Relaxed crystal structures

Sn24O47 (Amm2), no spin, relaxed in r2SCAN:
{"group": "Amm2", "cell": {"a": 9.599, "b": 13.495, "c": 13.448}, "sites": [["Sn", "2a", 0, 0, 0.0017], ["Sn", "2a", 0, 0, 0.5], ["Sn", "4d", 0, 0.2518, 0.2495], ["Sn", "4c", 0.3341, 0, -0.0008], ["Sn", "4c", 0.333, 0, 0.4979], ["Sn", "8f", 0.3335, 0.25, 0.2489], ["Sn", "8f", 0.1667, 0.2506, -0.0005], ["Sn", "4c", 0.163, 0, 0.2451], ["Sn", "4c", 0.1668, 0, 0.7497], ["Sn", "4e", 0.5, 0.2502, -0.0015], ["Sn", "2b", 0.5, 0, 0.2503], ["Sn", "2b", 0.5, 0, 0.7486], ["O", "2a", 0, 0, 0.3469], ["O", "2a", 0, 0, 0.653], ["O", "2a", 0, 0, 0.8482], ["O", "4d", 0, 0.2508, 0.0963], ["O", "4d", 0, 0.2507, 0.4024], ["O", "4c", 0.3351, 0, 0.1514], ["O", "4c", 0.3296, 0, 0.3444], ["O", "4c", 0.3334, 0, 0.6517], ["O", "4c", 0.3333, 0, 0.8465], ["O", "8f", 0.334, 0.2504, 0.096], ["O", "8f", 0.3325, 0.2502, 0.4019], ["O", "8f", 0.1666, 0.0972, 0.0022], ["O", "8f", 0.1667, 0.0971, 0.4997], ["O", "8f", 0.1653, 0.1539, 0.2471], ["O", "8f", 0.1671, 0.1523, 0.7495], ["O", "4e", 0.5, 0.0975, -0.0017], ["O", "4e", 0.5, 0.0968, 0.497], ["O", "4e", 0.5, 0.153, 0.2498], ["O", "4e", 0.5, 0.1528, 0.7493]]}
